Relaxed structures from a DFT study of MgCp2 adsorbed on Ge(100)-(2×1), with one H on each dimer atom

They can include metastable forms and reference structures, such as a clean host or a free molecule. Learned potentials proposed many of the starting structures, and made any amorphous part.

A slab (C10Ge56H34Mg), relaxed in r2SCAN+rVV10 with the first 32 atoms held:
101
Lattice="11.3135 0 0 0 11.3135 0 0 0 32" pbc="T T F"
H 3.677 0.849 5.007
H 9.331 0.846 5
H 4.808 1.98 5.007
H 10.467 1.982 5
H 0.846 3.674 5
H 6.505 3.677 5.007
H 1.982 4.811 5
H 7.637 4.808 5.007
H 3.674 6.503 5
H 9.334 6.505 5.007
H 4.811 7.639 5
H 10.465 7.637 5.007
H 0.849 9.334 5.007
H 6.503 9.331 5
H 1.98 10.465 5.007
H 7.639 10.467 5
Ge 2.828 0 5.937
Ge 8.485 0 5.937
Ge 0 2.828 5.937
Ge 5.657 2.828 5.937
Ge 2.828 5.657 5.937
Ge 8.485 5.657 5.937
Ge 0 8.485 5.937
Ge 5.657 8.485 5.937
Ge 1.414 1.414 7.352
Ge 7.071 1.414 7.352
Ge 4.243 4.243 7.352
Ge 9.899 4.243 7.352
Ge 1.414 7.071 7.352
Ge 7.071 7.071 7.352
Ge 4.243 9.899 7.352
Ge 9.899 9.899 7.352
Ge 11.291 0.022 8.758
Ge 8.507 2.806 8.758
Ge 2.808 2.852 8.758
Ge 0.024 5.635 8.757
Ge 5.634 5.678 8.759
Ge 2.85 8.462 8.758
Ge 8.463 8.508 8.758
Ge 5.679 11.293 8.758
Ge 4.244 1.416 10.084
Ge 7.071 4.242 10.085
Ge 9.904 7.074 10.08
Ge 1.414 9.898 10.082
Ge 9.899 1.416 10.253
Ge 1.419 4.246 10.255
Ge 4.241 7.069 10.255
Ge 7.07 9.901 10.253
Ge 2.828 0 11.44
Ge 8.49 5.659 11.436
Ge 0.003 8.484 11.449
Ge 5.659 2.827 11.451
Ge 8.485 0.001 11.713
Ge 0.003 2.832 11.708
Ge 2.829 5.659 11.725
Ge 5.655 8.486 11.709
Ge 1.497 1.333 12.995
Ge 6.992 1.496 13.009
Ge 4.33 4.159 13.014
Ge 9.825 4.334 12.994
Ge 7.159 6.992 12.989
Ge 1.331 7.158 13.017
Ge 9.982 9.819 13.001
Ge 4.154 9.979 12.998
Ge 5.126 0.519 14.26
Ge 3.36 2.286 14.261
Ge 7.972 3.362 14.255
Ge 6.208 5.129 14.252
Ge 10.778 6.192 14.269
Ge 9.014 7.957 14.257
Ge 2.292 9.027 14.27
Ge 0.528 10.79 14.257
H 3.063 5.524 15.611
H 5.494 0.134 15.703
H 2.975 2.65 15.707
H 8.36 2.995 15.698
H 5.852 5.521 15.697
H 11.14 5.818 15.714
H 8.626 8.333 15.698
H 2.661 8.669 15.716
H 0.151 11.175 15.698
H 5.864 2.648 16.514
C 2.942 5.69 16.672
H 4.42 7.308 17.099
H 1.339 4.239 17.225
C 2.031 5.013 17.523
C 3.657 6.632 17.457
C 5.716 2.894 17.556
H 7.214 4.511 17.903
H 4.11 1.476 18.174
Mg 4.191 4.508 18.235
C 6.431 3.875 18.289
C 4.792 2.273 18.433
C 2.182 5.537 18.831
C 3.186 6.537 18.79
C 5.947 3.861 19.622
H 3.526 7.13 19.627
C 4.935 2.871 19.711
H 1.623 5.231 19.703
H 6.296 4.486 20.43
H 4.377 2.611 20.598

A slab (C10Ge56H34Mg), relaxed in r2SCAN+rVV10 with the first 32 atoms held:
101
Lattice="11.3135 0 0 0 11.3135 0 0 0 32" pbc="T T F"
H 3.677 0.849 5.007
H 9.331 0.846 5
H 4.808 1.98 5.007
H 10.467 1.982 5
H 0.846 3.674 5
H 6.505 3.677 5.007
H 1.982 4.811 5
H 7.637 4.808 5.007
H 3.674 6.503 5
H 9.334 6.505 5.007
H 4.811 7.639 5
H 10.465 7.637 5.007
H 0.849 9.334 5.007
H 6.503 9.331 5
H 1.98 10.465 5.007
H 7.639 10.467 5
Ge 2.828 0 5.937
Ge 8.485 0 5.937
Ge 0 2.828 5.937
Ge 5.657 2.828 5.937
Ge 2.828 5.657 5.937
Ge 8.485 5.657 5.937
Ge 0 8.485 5.937
Ge 5.657 8.485 5.937
Ge 1.414 1.414 7.352
Ge 7.071 1.414 7.352
Ge 4.243 4.243 7.352
Ge 9.899 4.243 7.352
Ge 1.414 7.071 7.352
Ge 7.071 7.071 7.352
Ge 4.243 9.899 7.352
Ge 9.899 9.899 7.352
Ge 11.289 0.022 8.757
Ge 8.506 2.806 8.758
Ge 2.807 2.851 8.758
Ge 0.022 5.635 8.758
Ge 5.635 5.678 8.758
Ge 2.85 8.462 8.758
Ge 8.463 8.509 8.758
Ge 5.679 11.293 8.759
Ge 4.243 1.415 10.085
Ge 7.069 4.241 10.085
Ge 9.9 7.073 10.083
Ge 1.41 9.897 10.08
Ge 9.895 1.412 10.255
Ge 1.414 4.242 10.254
Ge 4.243 7.069 10.253
Ge 7.072 9.902 10.255
Ge 8.486 5.658 11.44
Ge 11.311 8.487 11.449
Ge 2.823 11.311 11.436
Ge 5.655 2.83 11.452
Ge 8.485 -0.001 11.725
Ge 11.31 2.826 11.709
Ge 2.828 5.657 11.714
Ge 5.658 8.485 11.709
Ge 1.489 1.324 12.993
Ge 6.984 1.499 13.014
Ge 4.322 4.162 13.01
Ge 9.817 4.326 12.995
Ge 7.16 6.994 12.996
Ge 1.332 7.153 13.002
Ge 9.982 9.814 13.016
Ge 4.155 9.979 12.99
Ge 5.107 0.529 14.253
Ge 3.341 2.296 14.255
Ge 7.954 3.373 14.261
Ge 6.188 5.14 14.259
Ge 10.784 6.183 14.258
Ge 9.02 7.946 14.27
Ge 2.299 9.015 14.258
Ge 0.535 10.78 14.27
H 8.296 0.156 15.647
H 5.467 0.134 15.696
H 2.952 2.663 15.697
H 8.339 3.011 15.708
H 5.821 5.528 15.702
H 11.161 5.798 15.699
H 8.65 8.307 15.715
H 2.687 8.639 15.699
H 0.17 11.156 15.714
H 5.462 3.041 16.479
C 8.395 0.001 16.713
H 6.919 9.69 17.122
H 9.975 1.468 17.287
C 5.587 2.796 17.524
C 7.669 10.375 17.49
C 9.281 0.693 17.577
H 4.089 1.174 17.838
Mg 7.103 1.189 18.238
C 4.861 1.813 18.242
H 7.173 4.222 18.178
C 6.489 3.422 18.422
C 8.109 10.486 18.833
C 9.105 0.18 18.887
C 5.313 1.831 19.585
C 6.319 2.825 19.696
H 7.752 9.899 19.667
H 9.641 0.496 19.77
H 4.948 1.205 20.386
H 6.855 3.088 20.596
